Relaxed structures from a DFT study of an uncharged 180° domain wall in an SnS-type monolayer of SnSe; at +4% strain along the armchair axis with the other axis held

They can include metastable forms, forms that only their symmetry keeps from distorting, and reference structures, such as a clean host or a free molecule. Many lattices were held, and may come from another functional.

A free-standing sheet (12 Se and 12 Sn atoms), relaxed in r2SCAN+rVV10:
24
Lattice="4.6606 0 0 0 25.0547 0 0 0 17" pbc="T T F"
Sn 2.892 2.107 7.1
Sn 3.07 6.264 7.075
Sn 2.892 10.42 7.1
Sn 2.192 14.634 7.1
Sn 2.014 18.791 7.075
Sn 2.192 22.948 7.1
Se 0.211 0 7.201
Se 0.211 12.527 7.201
Se 0.257 4.158 7.286
Se 0.257 8.369 7.286
Se 0.166 16.685 7.286
Se 0.166 20.897 7.286
Se 2.554 2.042 9.749
Se 2.605 6.264 9.728
Se 2.554 10.485 9.749
Se 2.53 14.57 9.749
Se 2.479 18.791 9.728
Se 2.53 23.012 9.749
Sn 0.211 0 9.855
Sn 0.713 4.176 9.935
Sn 0.713 8.351 9.935
Sn 0.211 12.527 9.855
Sn 4.371 16.704 9.935
Sn 4.371 20.878 9.935

A free-standing sheet (12 Se and 12 Sn atoms), relaxed in r2SCAN+rVV10:
24
Lattice="4.6606 0 0 0 25.0547 0 0 0 17" pbc="T T F"
Sn 2.778 2.088 7.05
Sn 2.778 6.264 7.05
Sn 2.778 10.439 7.05
Sn 2.778 14.615 7.05
Sn 2.778 18.791 7.05
Sn 2.778 22.967 7.05
Se 4.636 0 7.295
Se 4.636 4.176 7.295
Se 4.636 8.352 7.295
Se 4.636 12.527 7.295
Se 4.636 16.703 7.295
Se 4.636 20.879 7.295
Se 2.306 2.088 9.705
Se 2.306 6.264 9.705
Se 2.306 10.439 9.705
Se 2.306 14.615 9.705
Se 2.306 18.791 9.705
Se 2.306 22.967 9.705
Sn 0.447 0 9.95
Sn 0.447 4.176 9.95
Sn 0.447 8.352 9.95
Sn 0.447 12.527 9.95
Sn 0.447 16.703 9.95
Sn 0.447 20.879 9.95

A free-standing sheet (12 Se and 12 Sn atoms), relaxed in r2SCAN+rVV10:
24
Lattice="4.6606 0 0 0 25.0547 0 0 0 17" pbc="T T F"
Sn 2.839 2.13 7.108
Sn 3.063 6.288 7.062
Sn 2.956 10.455 7.096
Sn 2.244 14.657 7.108
Sn 2.021 18.815 7.062
Sn 2.127 22.982 7.096
Se 0.164 -0.001 7.243
Se 0.248 4.159 7.248
Se 0.258 12.527 7.243
Se 0.175 16.686 7.248
Se 0.266 8.372 7.289
Se 0.157 20.899 7.289
Se 2.596 6.244 9.711
Se 2.488 18.771 9.711
Se 2.589 2.088 9.757
Se 2.578 10.456 9.752
Se 2.495 14.616 9.757
Se 2.505 22.984 9.752
Sn 0.626 4.161 9.904
Sn 0.733 8.328 9.938
Sn 0.509 12.485 9.892
Sn 4.457 16.688 9.904
Sn 4.351 20.855 9.938
Sn 4.574 25.012 9.892

A free-standing sheet (20 Se and 20 Sn atoms), relaxed in r2SCAN+rVV10:
40
Lattice="4.6606 0 0 0 41.7578 0 0 0 17" pbc="T T F"
Sn 2.897 2.113 7.092
Sn 3.09 6.278 7.064
Sn 3.101 10.439 7.063
Sn 3.09 14.601 7.064
Sn 2.897 18.766 7.092
Sn 2.186 22.991 7.092
Sn 1.994 27.156 7.064
Sn 1.983 31.318 7.063
Sn 1.994 35.48 7.064
Sn 2.186 39.645 7.092
Se 0.211 0 7.192
Se 0.211 20.879 7.192
Se 0.262 4.164 7.282
Se 0.301 8.356 7.304
Se 0.301 12.523 7.304
Se 0.262 16.715 7.282
Se 0.161 25.043 7.282
Se 0.122 29.235 7.304
Se 0.122 33.402 7.304
Se 0.161 37.594 7.282
Se 2.555 2.044 9.739
Se 2.62 6.261 9.718
Se 2.632 10.439 9.719
Se 2.62 14.618 9.718
Se 2.555 18.835 9.739
Se 2.528 22.923 9.739
Se 2.463 27.14 9.718
Se 2.452 31.318 9.719
Se 2.463 35.496 9.718
Se 2.528 39.714 9.739
Sn 0.211 0 9.846
Sn 0.211 20.879 9.846
Sn 0.721 4.182 9.931
Sn 0.721 16.697 9.931
Sn 4.362 25.061 9.931
Sn 4.362 37.575 9.931
Sn 0.769 8.355 9.96
Sn 0.769 12.524 9.96
Sn 4.314 29.234 9.96
Sn 4.314 33.403 9.96

A free-standing sheet (20 Se and 20 Sn atoms), relaxed in r2SCAN+rVV10:
40
Lattice="4.6606 0 0 0 41.7578 0 0 0 17" pbc="T T F"
Sn 2.778 2.088 7.05
Sn 2.778 6.264 7.05
Sn 2.778 10.439 7.05
Sn 2.778 14.615 7.05
Sn 2.778 18.791 7.05
Sn 2.778 22.967 7.05
Sn 2.778 27.143 7.05
Sn 2.778 31.318 7.05
Sn 2.778 35.494 7.05
Sn 2.778 39.67 7.05
Se 4.636 0 7.295
Se 4.636 4.176 7.295
Se 4.636 8.352 7.295
Se 4.636 12.527 7.295
Se 4.636 16.703 7.295
Se 4.636 20.879 7.295
Se 4.636 25.055 7.295
Se 4.636 29.23 7.295
Se 4.636 33.406 7.295
Se 4.636 37.582 7.295
Se 2.306 2.088 9.705
Se 2.306 6.264 9.705
Se 2.306 10.439 9.705
Se 2.306 14.615 9.705
Se 2.306 18.791 9.705
Se 2.306 22.967 9.705
Se 2.306 27.143 9.705
Se 2.306 31.318 9.705
Se 2.306 35.494 9.705
Se 2.306 39.67 9.705
Sn 0.447 0 9.95
Sn 0.447 4.176 9.95
Sn 0.447 8.352 9.95
Sn 0.447 12.527 9.95
Sn 0.447 16.703 9.95
Sn 0.447 20.879 9.95
Sn 0.447 25.055 9.95
Sn 0.447 29.23 9.95
Sn 0.447 33.406 9.95
Sn 0.447 37.582 9.95

A free-standing sheet (20 Se and 20 Sn atoms), relaxed in r2SCAN+rVV10:
40
Lattice="4.6606 0 0 0 41.7578 0 0 0 17" pbc="T T F"
Sn 3.078 6.289 7.037
Sn 3.103 10.453 7.043
Sn 2.005 27.168 7.037
Sn 1.981 31.332 7.043
Sn 2.837 2.125 7.105
Sn 3.096 14.616 7.069
Sn 2.965 18.791 7.104
Sn 2.247 23.004 7.105
Sn 1.987 35.495 7.069
Sn 2.118 39.67 7.104
Se 0.251 4.157 7.24
Se 0.256 20.874 7.246
Se 0.171 25.036 7.24
Se 0.167 41.753 7.246
Se 0.299 8.362 7.274
Se 0.302 12.533 7.302
Se 0.272 16.715 7.316
Se 0.124 29.241 7.274
Se 0.121 33.412 7.302
Se 0.151 37.593 7.316
Se 2.602 6.252 9.684
Se 2.632 10.434 9.698
Se 2.629 14.605 9.726
Se 2.482 27.131 9.684
Se 2.452 31.313 9.698
Se 2.454 35.484 9.726
Se 2.586 2.093 9.754
Se 2.582 18.81 9.76
Se 2.497 22.972 9.754
Se 2.502 39.689 9.76
Sn 0.635 4.176 9.896
Sn 0.766 8.35 9.931
Sn 0.507 20.842 9.895
Sn 4.448 25.055 9.896
Sn 4.318 29.229 9.931
Sn 4.577 41.721 9.895
Sn 0.773 12.514 9.957
Sn 0.748 16.678 9.963
Sn 4.311 33.393 9.957
Sn 4.336 37.556 9.963

A free-standing sheet (12 Se and 12 Sn atoms), relaxed in PBEsol:
24
Lattice="4.4059 0 0 0 25.4233 0 0 0 17" pbc="T T F"
Se 0.079 0 7.173
Sn 2.524 2.119 7.15
Se 0.079 4.237 7.173
Sn 2.524 6.356 7.15
Se 0.079 8.474 7.173
Sn 2.524 10.593 7.15
Se 0.079 12.712 7.173
Sn 2.524 14.83 7.15
Se 0.079 16.949 7.173
Sn 2.524 19.068 7.15
Se 0.079 21.186 7.173
Sn 2.524 23.305 7.15
Sn 0.321 0 9.85
Se 2.282 2.119 9.827
Sn 0.321 4.237 9.85
Se 2.282 6.356 9.827
Sn 0.321 8.474 9.85
Se 2.282 10.593 9.827
Sn 0.321 12.712 9.85
Se 2.282 14.83 9.827
Sn 0.321 16.949 9.85
Se 2.282 19.068 9.827
Sn 0.321 21.186 9.85
Se 2.282 23.305 9.827

A free-standing sheet (12 Se and 12 Sn atoms), relaxed in PBEsol:
24
Lattice="4.4059 0 0 0 25.4233 0 0 0 17" pbc="T T F"
Se 0.2 0 7.155
Sn 2.402 2.119 7.17
Se 0.2 4.237 7.156
Sn 2.401 6.356 7.17
Se 0.2 8.474 7.155
Sn 2.402 10.593 7.17
Se 0.2 12.712 7.155
Sn 2.403 14.83 7.17
Se 0.2 16.949 7.156
Sn 2.404 19.068 7.17
Se 0.2 21.186 7.155
Sn 2.404 23.305 7.17
Sn 0.2 0 9.83
Se 2.403 2.118 9.845
Sn 0.199 4.237 9.83
Se 2.403 6.356 9.845
Sn 0.198 8.474 9.83
Se 2.403 10.593 9.844
Sn 0.2 12.712 9.83
Se 2.403 14.83 9.845
Sn 0.201 16.949 9.83
Se 2.403 19.068 9.845
Sn 0.201 21.186 9.83
Se 2.403 23.305 9.844

A free-standing sheet (20 Se and 20 Sn atoms), relaxed in PBEsol:
40
Lattice="4.4059 0 0 0 42.3722 0 0 0 17" pbc="T T F"
Se 0.079 0 7.173
Sn 2.524 2.119 7.15
Se 0.079 4.237 7.173
Sn 2.524 6.356 7.15
Se 0.079 8.474 7.173
Sn 2.524 10.593 7.15
Se 0.079 12.712 7.173
Sn 2.524 14.83 7.15
Se 0.079 16.949 7.173
Sn 2.524 19.068 7.15
Se 0.079 21.186 7.173
Sn 2.524 23.305 7.15
Se 0.079 25.423 7.173
Sn 2.524 27.542 7.15
Se 0.079 29.661 7.173
Sn 2.524 31.779 7.15
Se 0.079 33.898 7.173
Sn 2.524 36.016 7.15
Se 0.079 38.135 7.173
Sn 2.524 40.254 7.15
Sn 0.321 0 9.85
Se 2.282 2.119 9.827
Sn 0.321 4.237 9.85
Se 2.282 6.356 9.827
Sn 0.321 8.474 9.85
Se 2.282 10.593 9.827
Sn 0.321 12.712 9.85
Se 2.282 14.83 9.827
Sn 0.321 16.949 9.85
Se 2.282 19.068 9.827
Sn 0.321 21.186 9.85
Se 2.282 23.305 9.827
Sn 0.321 25.423 9.85
Se 2.282 27.542 9.827
Sn 0.321 29.661 9.85
Se 2.282 31.779 9.827
Sn 0.321 33.898 9.85
Se 2.282 36.016 9.827
Sn 0.321 38.135 9.85
Se 2.282 40.254 9.827

A free-standing sheet (20 Se and 20 Sn atoms), relaxed in PBEsol:
40
Lattice="4.4059 0 0 0 42.3722 0 0 0 17" pbc="T T F"
Se 0.196 0.004 7.155
Sn 2.445 2.117 7.168
Se 0.21 4.227 7.157
Sn 2.578 6.352 7.161
Se 0.223 8.467 7.164
Sn 2.631 10.592 7.157
Se 0.226 12.715 7.167
Sn 2.614 14.834 7.16
Se 0.217 16.959 7.163
Sn 2.52 19.072 7.167
Se 0.204 21.19 7.155
Sn 2.361 23.303 7.168
Se 0.19 25.413 7.157
Sn 2.228 27.538 7.161
Se 0.177 29.654 7.164
Sn 2.174 31.778 7.157
Se 0.174 33.901 7.167
Sn 2.192 36.02 7.16
Se 0.182 38.145 7.163
Sn 2.286 40.258 7.167
Sn 0.158 0.002 9.832
Se 2.407 2.115 9.845
Sn 0.317 4.233 9.833
Se 2.42 6.346 9.837
Sn 0.411 8.471 9.84
Se 2.428 10.59 9.833
Sn 0.429 12.713 9.843
Se 2.426 14.837 9.836
Sn 0.375 16.953 9.839
Se 2.413 19.078 9.843
Sn 0.242 21.188 9.832
Se 2.399 23.301 9.845
Sn 0.083 25.419 9.833
Se 2.385 27.532 9.837
Sn 4.395 29.657 9.84
Se 2.377 31.776 9.833
Sn 4.377 33.899 9.843
Se 2.38 36.023 9.836
Sn 0.025 38.139 9.839
Se 2.393 40.264 9.843

A free-standing sheet (12 Se and 12 Sn atoms), relaxed in LDA:
24
Lattice="4.3653 0 0 0 25.1888 0 0 0 17" pbc="T T F"
Sn 2.497 2.099 7.15
Sn 2.497 6.297 7.15
Sn 2.497 10.495 7.15
Sn 2.497 14.693 7.15
Sn 2.497 18.892 7.15
Sn 2.497 23.09 7.15
Se 0.082 0 7.187
Se 0.082 4.198 7.187
Se 0.082 8.396 7.187
Se 0.082 12.594 7.187
Se 0.082 16.793 7.187
Se 0.082 20.991 7.187
Se 2.265 2.099 9.813
Se 2.265 6.297 9.813
Se 2.265 10.495 9.813
Se 2.265 14.693 9.813
Se 2.265 18.892 9.813
Se 2.265 23.09 9.813
Sn 0.314 0 9.85
Sn 0.314 4.198 9.85
Sn 0.314 8.396 9.85
Sn 0.314 12.594 9.85
Sn 0.314 16.793 9.85
Sn 0.314 20.991 9.85

A free-standing sheet (12 Se and 12 Sn atoms), relaxed in LDA:
24
Lattice="4.3653 0 0 0 25.1888 0 0 0 17" pbc="T T F"
Se 0.198 0.001 7.17
Sn 2.379 2.099 7.168
Se 0.198 4.197 7.172
Sn 2.378 6.297 7.168
Se 0.199 8.396 7.171
Sn 2.379 10.496 7.167
Se 0.198 12.595 7.17
Sn 2.382 14.693 7.168
Se 0.198 16.792 7.172
Sn 2.383 18.891 7.168
Se 0.197 20.99 7.171
Sn 2.383 23.09 7.167
Sn 0.2 0 9.832
Se 2.38 2.098 9.83
Sn 0.196 4.198 9.833
Se 2.381 6.297 9.829
Sn 0.196 8.396 9.832
Se 2.381 10.496 9.828
Sn 0.196 12.594 9.832
Se 2.381 14.693 9.83
Sn 0.2 16.792 9.833
Se 2.38 18.892 9.829
Sn 0.2 20.991 9.832
Se 2.381 23.09 9.828

A free-standing sheet (20 Se and 20 Sn atoms), relaxed in LDA:
40
Lattice="4.3653 0 0 0 41.9813 0 0 0 17" pbc="T T F"
Sn 2.497 2.099 7.15
Sn 2.497 6.297 7.15
Sn 2.497 10.495 7.15
Sn 2.497 14.693 7.15
Sn 2.497 18.892 7.15
Sn 2.497 23.09 7.15
Sn 2.497 27.288 7.15
Sn 2.497 31.486 7.15
Sn 2.497 35.684 7.15
Sn 2.497 39.882 7.15
Se 0.082 0 7.187
Se 0.082 4.198 7.187
Se 0.082 8.396 7.187
Se 0.082 12.594 7.187
Se 0.082 16.793 7.187
Se 0.082 20.991 7.187
Se 0.082 25.189 7.187
Se 0.082 29.387 7.187
Se 0.082 33.585 7.187
Se 0.082 37.783 7.187
Se 2.265 2.099 9.813
Se 2.265 6.297 9.813
Se 2.265 10.495 9.813
Se 2.265 14.693 9.813
Se 2.265 18.892 9.813
Se 2.265 23.09 9.813
Se 2.265 27.288 9.813
Se 2.265 31.486 9.813
Se 2.265 35.684 9.813
Se 2.265 39.882 9.813
Sn 0.314 0 9.85
Sn 0.314 4.198 9.85
Sn 0.314 8.396 9.85
Sn 0.314 12.594 9.85
Sn 0.314 16.793 9.85
Sn 0.314 20.991 9.85
Sn 0.314 25.189 9.85
Sn 0.314 29.387 9.85
Sn 0.314 33.585 9.85
Sn 0.314 37.783 9.85

A free-standing sheet (20 Se and 20 Sn atoms), relaxed in LDA:
40
Lattice="4.3653 0 0 0 41.9813 0 0 0 17" pbc="T T F"
Se 0.195 0.003 7.17
Sn 2.418 2.098 7.168
Se 0.208 4.191 7.171
Sn 2.537 6.294 7.162
Se 0.219 8.39 7.177
Sn 2.587 10.495 7.158
Se 0.222 12.597 7.179
Sn 2.57 14.696 7.161
Se 0.214 16.8 7.176
Sn 2.486 18.894 7.167
Se 0.201 20.994 7.17
Sn 2.343 23.088 7.168
Se 0.188 25.181 7.171
Sn 2.225 27.285 7.162
Se 0.177 29.381 7.177
Sn 2.174 31.485 7.158
Se 0.174 33.588 7.179
Sn 2.191 35.687 7.161
Se 0.182 37.791 7.176
Sn 2.276 39.885 7.167
Sn 0.161 0.001 9.832
Se 2.384 2.096 9.83
Sn 0.303 4.195 9.833
Se 2.397 6.289 9.824
Sn 0.387 8.394 9.839
Se 2.404 10.493 9.821
Sn 0.405 12.595 9.842
Se 2.402 14.699 9.823
Sn 0.354 16.795 9.838
Se 2.39 18.899 9.829
Sn 0.235 20.992 9.832
Se 2.377 23.087 9.83
Sn 0.093 25.186 9.833
Se 2.365 27.28 9.824
Sn 0.009 29.384 9.839
Se 2.357 31.483 9.821
Sn 4.357 33.586 9.842
Se 2.36 35.69 9.823
Sn 0.042 37.786 9.838
Se 2.371 39.89 9.829
